Relaxed surfaces of CuHg2InS4 (Pmn21)

Miller indices refer to the conventional cell with roughly a = 8.1 Å, b = 7.1 Å, c = 6.7 Å. A slab's termination, or an adsorbate's site, needn't be the most stable one. Unless it was free, the lattice is the bulk crystal's, which may come from another functional.

A (101) slab (12 Cu, 24 Hg, 12 In and 48 S atoms), relaxed in r2SCAN+rVV10 with the first 44 atoms held:
96
Lattice="10.3715 0 0 0 14.0499 0 0 0 29.6331" pbc="T T F"
S 1.475 0.981 11.635
S 6.661 6.044 11.635
S 1.475 8.006 11.635
S 6.661 13.069 11.635
Cu 6.135 1.139 12.268
Cu 0.95 5.886 12.268
Cu 6.135 8.164 12.268
Cu 0.95 12.911 12.268
S 8.033 2.253 12.921
S 2.847 4.772 12.921
S 8.033 9.278 12.921
S 2.847 11.797 12.921
Hg 2.462 2.328 13.583
Hg 7.648 4.697 13.583
Hg 2.462 9.353 13.583
Hg 7.648 11.722 13.583
S 4.673 1.109 14.028
S 9.859 5.916 14.028
S 4.673 8.134 14.028
S 9.859 12.941 14.028
In 9.196 1.142 14.826
In 4.01 5.883 14.826
In 9.196 8.167 14.826
In 4.01 12.908 14.826
S 0.911 2.253 15.62
S 6.097 4.772 15.62
S 0.911 9.278 15.62
S 6.097 11.797 15.62
Hg 5.517 2.328 16.119
Hg 0.331 4.697 16.119
Hg 5.517 9.353 16.119
Hg 0.331 11.722 16.119
S 7.612 0.981 16.733
S 2.426 6.044 16.733
S 7.612 8.006 16.733
S 2.426 13.069 16.733
Cu 1.901 1.139 17.365
Cu 7.087 5.886 17.365
Cu 1.901 8.164 17.365
Cu 7.087 12.911 17.365
S 3.799 2.253 18.019
S 8.984 4.772 18.019
S 3.799 9.278 18.019
S 8.984 11.797 18.019
S 7.552 4.713 7.609
S 2.366 9.337 7.609
S 2.084 2.323 7.686
S 7.27 11.727 7.686
Cu 0.139 1.657 8.244
Cu 5.325 12.393 8.244
S 3.698 5.883 8.807
S 8.884 8.167 8.807
S 8.538 1.188 8.878
Hg 6.35 3.199 8.899
Hg 1.64 4.461 8.925
Hg 6.826 9.589 8.925
Hg 1.165 10.851 8.899
S 3.352 12.862 8.878
In 2.997 1.118 9.646
In 8.195 5.93 9.61
In 3.009 8.12 9.61
In 8.183 12.931 9.646
S 5.008 2.255 10.622
S 10.235 4.789 10.61
S 5.05 9.261 10.61
S 10.194 11.795 10.622
Hg 9.689 2.237 10.949
Hg 4.504 11.813 10.949
Hg 4.463 4.944 11.013
Hg 9.649 9.106 11.013
Hg 8.529 2.349 18.678
Hg 3.264 4.672 18.735
Hg 8.45 9.378 18.735
Hg 3.343 11.701 18.678
S 0.33 0.91 19.084
S 5.538 5.905 19.07
S 0.352 8.145 19.07
S 5.516 13.14 19.084
In 5.011 1.395 20.034
In 10.129 5.89 19.965
In 4.943 8.16 19.965
In 10.197 12.655 20.034
S 1.638 4.451 20.66
S 6.823 9.599 20.66
Hg 1.837 1.368 20.844
S 7.194 2.265 20.812
Hg 6.9 4.73 20.807
Hg 1.715 9.32 20.807
S 2.008 11.785 20.812
Hg 7.023 12.682 20.844
Cu 2.623 6.198 21.348
Cu 7.808 7.852 21.348
S 8.688 6.032 21.988
S 3.503 8.018 21.988
S 3.762 1.493 22.12
S 8.948 12.557 22.12

A (011) slab (6 Cu, 12 Hg, 6 In and 24 S atoms), relaxed in r2SCAN+rVV10 with the first 19 atoms held:
48
Lattice="7.9784 0 0 0 9.6574 0 0 0 28.8014" pbc="T T F"
S 3.989 7.535 11.5
Hg 2.004 3.45 11.99
Hg 5.974 3.45 11.99
S 1.877 1.154 13.118
S 6.101 1.154 13.118
In 0 6.564 13.564
Cu 3.989 6.558 13.552
S 2.112 5.26 13.8
S 5.866 5.26 13.8
Cu 0 0.831 14.399
In 3.989 0.842 14.406
S 3.989 8.15 15.197
S 0 8.382 15.256
Hg 1.985 4 16.026
Hg 5.993 4 16.026
S 0 2.38 16.085
S 3.989 2.425 16.32
Hg 2.004 7.997 16.811
Hg 5.974 7.997 16.811
S 6.096 6.358 8.13
S 1.918 6.099 8.252
Hg 1.927 8.419 8.284
S 2.11 1.099 8.493
S 5.889 0.551 8.747
In 7.861 1.836 9.243
Cu 4.126 1.762 9.25
In 4.162 5.959 9.406
Cu 7.874 5.996 9.388
S 3.987 3.633 10.437
S 7.976 3.93 10.454
Hg 5.855 9.2 11.09
S 7.849 7.458 11.225
Hg 1.894 8.824 11.634
S 1.697 5.707 17.903
S 5.991 5.675 17.986
In 0.139 1.495 18.391
Cu 4.058 1.602 18.47
S 2.233 0.164 18.601
S 5.937 0.23 18.611
In 3.783 5.425 19.233
Cu 7.891 5.377 19.409
S 3.687 3.11 20.166
S 0.345 3.185 20.204
Hg 1.615 8.181 20.329
Hg 6.002 3.191 20.403
Hg 5.994 8.089 20.38
S 3.844 7.038 21.079
S 7.876 6.789 21.232

A (011) slab (10 Cu, 20 Hg, 10 In and 40 S atoms), relaxed in r2SCAN+rVV10 with the first 19 atoms held:
80
Lattice="7.9784 0 0 0 9.6574 0 0 0 38.4424" pbc="T T F"
S 3.989 2.425 16.32
Hg 2.004 7.997 16.811
Hg 5.974 7.997 16.811
S 1.877 5.701 17.939
S 6.101 5.701 17.939
Cu 3.989 1.447 18.372
In 0 1.454 18.384
S 2.112 0.15 18.621
S 5.866 0.15 18.621
Cu 0 5.378 19.22
In 3.989 5.389 19.227
S 3.989 3.04 20.017
S 0 3.272 20.076
Hg 1.985 8.547 20.847
Hg 5.993 8.547 20.847
S 0 6.927 20.905
S 3.989 6.973 21.14
Hg 2.004 2.887 21.631
Hg 5.974 2.887 21.631
S 6.15 6.385 8.144
S 1.939 5.969 8.184
Hg 1.929 8.287 8.346
S 5.928 0.535 8.702
S 2.13 0.947 8.729
Cu 4.169 1.683 9.326
In 7.874 1.782 9.347
In 4.194 5.813 9.313
Cu 7.924 5.93 9.392
S 4.053 3.566 10.476
S 7.938 3.899 10.51
Hg 5.912 8.966 10.93
S 0.023 7.44 11.225
S 4.007 7.387 11.408
Hg 2.054 8.909 11.694
Hg 2.041 3.619 11.966
Hg 5.99 3.411 12.171
S 6.107 1.024 13.021
S 1.893 1.235 13.141
Cu 3.971 6.59 13.531
In 7.928 6.577 13.561
S 2.083 5.302 13.85
S 5.833 5.277 13.864
Cu 7.955 0.828 14.366
In 4.039 0.853 14.397
S 3.985 8.163 15.194
S 7.977 8.388 15.26
Hg 1.974 3.984 16.044
S 7.973 2.359 16.072
Hg 6.006 3.981 16.072
S 6.095 0.596 22.741
S 1.896 0.586 22.776
Cu 4.015 5.998 23.189
In 7.959 6.001 23.204
S 2.117 4.721 23.425
S 5.864 4.678 23.444
Cu 7.968 0.256 24.016
In 4.012 0.296 24.073
S 4.114 7.588 24.834
S 7.886 7.818 24.894
S 7.942 1.867 25.641
Hg 2.037 3.374 25.602
Hg 5.989 3.527 25.723
S 4.025 1.845 26.023
Hg 2.026 7.373 26.201
Hg 5.964 7.563 26.661
S 1.685 5.15 27.454
S 5.975 5.135 27.684
In 0.036 0.952 27.924
S 2.192 9.309 28.034
Cu 4.155 0.944 28.164
S 6.003 9.252 28.487
In 3.713 4.826 28.834
Cu 7.934 4.762 28.99
Hg 1.336 7.81 29.65
S 3.652 2.525 29.799
S 0.315 2.588 29.792
Hg 5.971 2.579 30.016
S 3.688 6.502 30.65
Hg 6.005 6.65 30.681
S 0.291 6.121 30.913

A (112) slab (8 Cu, 16 Hg, 8 In and 32 S atoms), relaxed in r2SCAN+rVV10 with the first 24 atoms held:
64
Lattice="10.6304 0 0 -1.3456 12.4543 0 0 0 25.3875" pbc="T T F"
Cu 0.896 7.737 10.617
S 2.898 0.005 10.725
Cu 0.753 0.725 11.11
S 1.568 5.601 11.121
S 8.637 11.395 11.261
Hg 7.671 6.621 11.372
Hg 6.242 12.122 11.828
S 8.285 4.183 11.88
In 3.888 5.51 12.032
S 4.722 10.096 12.21
S 0.915 8.974 12.544
In 2.403 10.957 12.523
S 4.739 3.238 12.607
Hg 0.049 4.379 12.781
S 0.733 1.925 13.06
Hg 9.25 9.879 13.238
Cu 6.884 3.273 13.423
S 7.54 7.996 13.53
S 7.556 1.137 13.927
Cu 5.395 8.716 13.916
S 3.994 6.931 14.066
Hg 3.028 2.157 14.177
Hg 1.6 7.658 14.634
S 2.297 12.173 14.686
S -0.618 10.811 7.452
S 7.517 4.151 7.651
S 3.931 3.116 8.041
S 6.212 9.625 8.119
Hg 0.346 0.512 8.227
Hg 8.571 6.102 8.384
Cu 5.533 4.549 8.673
S 2.314 8.324 8.848
Cu 5.833 11.601 8.782
In 8.375 9.993 9.191
Hg 1.552 10.545 9.189
Hg 2.317 4.288 9.276
S 0.113 2.447 9.499
S 6.793 1.002 9.743
In 8.313 2.947 9.72
S 9.437 7.78 9.798
Hg 4.503 8.853 9.965
S 5.389 6.248 10.176
Hg 4.476 2.159 10.351
In 9.852 1.124 14.892
S 0.03 5.644 14.939
S 6.869 4.484 15.347
S -1.106 11.328 15.329
In 8.357 6.48 15.411
Hg 4.697 12.204 15.716
S 5.535 9.876 15.913
Cu 0.696 3.903 16.164
S 2.902 3.596 16.263
Cu 1.08 11.392 16.44
Hg 5.078 5.584 16.546
S 1.378 9.139 16.669
Hg 8.529 9.613 16.653
S 10.012 2.357 17.012
In 3.719 8.694 17.041
Hg 7.587 2.578 17.101
In 3.331 1.595 17.595
S 8.101 7.521 17.584
S 5.786 1.154 17.856
S 4.01 6.703 18.321
S 0.71 12.309 18.426

A (113) slab (12 Cu, 24 Hg, 12 In and 48 S atoms), relaxed in r2SCAN+rVV10 with the first 35 atoms held:
96
Lattice="10.6304 0 0 3.2968 17.1494 0 0 0 26.5572" pbc="T T F"
S 4.739 3.023 11.238
S 8.637 11.291 11.245
Cu 10.037 13.076 11.388
S 0.733 1.654 11.47
Hg 10.679 4.121 11.596
Hg 6.242 11.915 11.923
Cu 6.884 2.925 12.049
S 4.722 9.854 11.968
S 11.546 8.693 12.114
S 7.556 0.735 12.196
In 2.403 10.652 12.418
Hg 3.028 1.701 12.61
S 6.939 16.361 12.713
S 7.54 7.566 12.927
Hg 9.25 9.472 12.947
In 9.876 0.496 13.08
S 3.994 6.428 13.282
S 3.393 15.31 13.275
Cu 5.395 8.213 13.425
S 10.018 13.94 13.508
Hg 9.333 16.407 13.634
S 10.71 4.991 14.006
Hg 1.6 7.052 13.961
Cu 5.538 15.211 14.086
S 6.903 3.83 14.151
S 6.211 13.021 14.234
In 8.391 5.789 14.455
Hg 12.313 13.987 14.647
S 2.297 11.498 14.75
S 2.898 2.703 14.964
Hg 4.608 4.609 14.984
In 8.53 12.782 15.118
S 9.982 1.565 15.319
S 9.381 10.447 15.312
Cu 0.753 3.35 15.463
S 3.931 3.919 6.929
S 10.067 11.391 7.404
S 10.712 2.433 7.683
S 6.385 10.36 7.877
S 6.856 1.427 7.97
Hg 1.817 4.113 8.152
Cu 4.809 5.359 8.187
S 2.373 8.759 8.39
Hg 9.575 13.358 8.529
S 2.849 0.214 8.692
Hg 4.484 2.114 8.673
In 8.613 2.889 8.707
S 13.269 16.139 8.896
S 9.534 7.827 9.007
In 8.566 10.063 8.982
Hg 12.153 10.892 9.02
Cu 5.947 12.128 8.954
Cu 0.686 0.806 9.208
Hg 4.622 9.249 9.271
S 5.448 6.723 9.675
Hg 11.105 16.984 9.708
Cu 11.621 7.866 9.934
S 1.569 5.622 10.228
S 9.351 15.018 10.157
S 5.476 13.726 10.261
In 6.934 15.747 10.279
Hg 7.904 6.758 10.462
S 8.267 4.164 10.754
Hg 3.047 14.788 10.829
S 12.211 12.48 10.913
In 3.908 5.33 11.022
S 5.45 9.066 15.541
Hg 4.694 11.532 15.606
S 6.041 0.208 16.014
Hg 7.644 2.22 16.012
Cu 11.507 10.405 16.221
S 5.571 16.038 16.207
S 12.05 8.13 16.351
In 3.721 0.907 16.529
S 8.386 7.043 16.647
In 3.759 7.743 16.66
Cu 9.951 15.439 16.896
Hg 7.518 9.688 16.969
S 12.157 15.14 16.961
Hg 10.493 6.056 17.252
S 8.75 13.689 17.441
Cu 7.247 5.404 17.508
S 4.979 5.763 17.501
Hg 3.745 16.97 17.49
Hg 6.328 13.93 17.604
S 1.006 4.057 17.774
In 12.874 13.056 17.86
S 4.555 12.342 18.136
S 7.437 3.4 18.333
Hg 4.015 3.738 18.327
S 11.9 10.939 18.473
In 9.748 2.705 18.554
S 3.457 1.553 18.873
Hg 9.602 10.99 18.97
S 7.375 10.434 19.269
S 10.005 0.545 19.486

A (112) slab (8 Cu, 16 Hg, 8 In and 32 S atoms), relaxed in r2SCAN+rVV10 with the first 24 atoms held:
64
Lattice="10.6304 0 0 -1.3456 12.4543 0 0 0 25.2822" pbc="T T F"
Cu 0.753 0.725 10.831
S 1.568 5.601 10.842
S 8.637 11.395 10.982
Hg 7.671 6.621 11.092
Hg 6.242 12.122 11.549
S 8.285 4.183 11.601
In 3.888 5.51 11.753
S 4.722 10.096 11.93
In 2.403 10.957 12.243
S 4.739 3.238 12.327
S 0.915 8.974 12.264
Hg 0.049 4.379 12.501
S 0.733 1.925 12.781
Hg 9.25 9.879 12.958
Cu 6.884 3.273 13.143
S 7.54 7.996 13.251
S 7.556 1.137 13.647
Cu 5.395 8.716 13.636
S 3.994 6.931 13.787
Hg 3.028 2.157 13.898
Hg 1.6 7.658 14.354
S 2.297 12.173 14.406
In 9.876 1.046 14.558
S 0.08 5.632 14.736
S -0.622 11.261 7.148
S 7.503 4.301 7.515
S 6.317 9.848 7.746
Hg 1.154 9.989 7.929
S 3.954 3.454 8.056
Hg 8.673 6.202 8.207
Cu 5.864 11.763 8.543
Cu 5.597 4.797 8.595
S 2.523 8.236 8.623
In 8.534 10.219 8.752
S -0.005 1.951 9.03
Hg 1.727 3.656 9.015
In 8.44 2.923 9.412
Hg 4.641 9.162 9.506
S 6.755 1.099 9.599
S 9.48 7.93 9.604
Hg 4.193 1.824 9.894
S 5.385 6.492 10.041
Cu 1.088 7.79 10.304
S 1.505 12.29 10.406
In 8.349 6.425 15.012
S 6.809 4.518 15.07
S -1.125 11.226 15.171
Hg 5.968 0.162 15.339
S 5.256 9.985 15.589
Cu 0.609 3.836 15.933
Hg 4.537 5.459 15.86
S 2.823 3.519 16.114
Hg 7.636 9.951 16.1
Cu 0.979 11.676 16.165
S 1.814 9.353 16.44
S 9.983 2.228 16.746
Hg 7.6 2.803 16.739
Hg -0.16 8.31 17.14
In 4.047 8.471 17.068
S 8.238 7.631 17.274
In 3.465 1.559 17.466
S 5.907 1.196 17.66
S 4.657 6.516 18.151
S 0.677 12.365 18.245
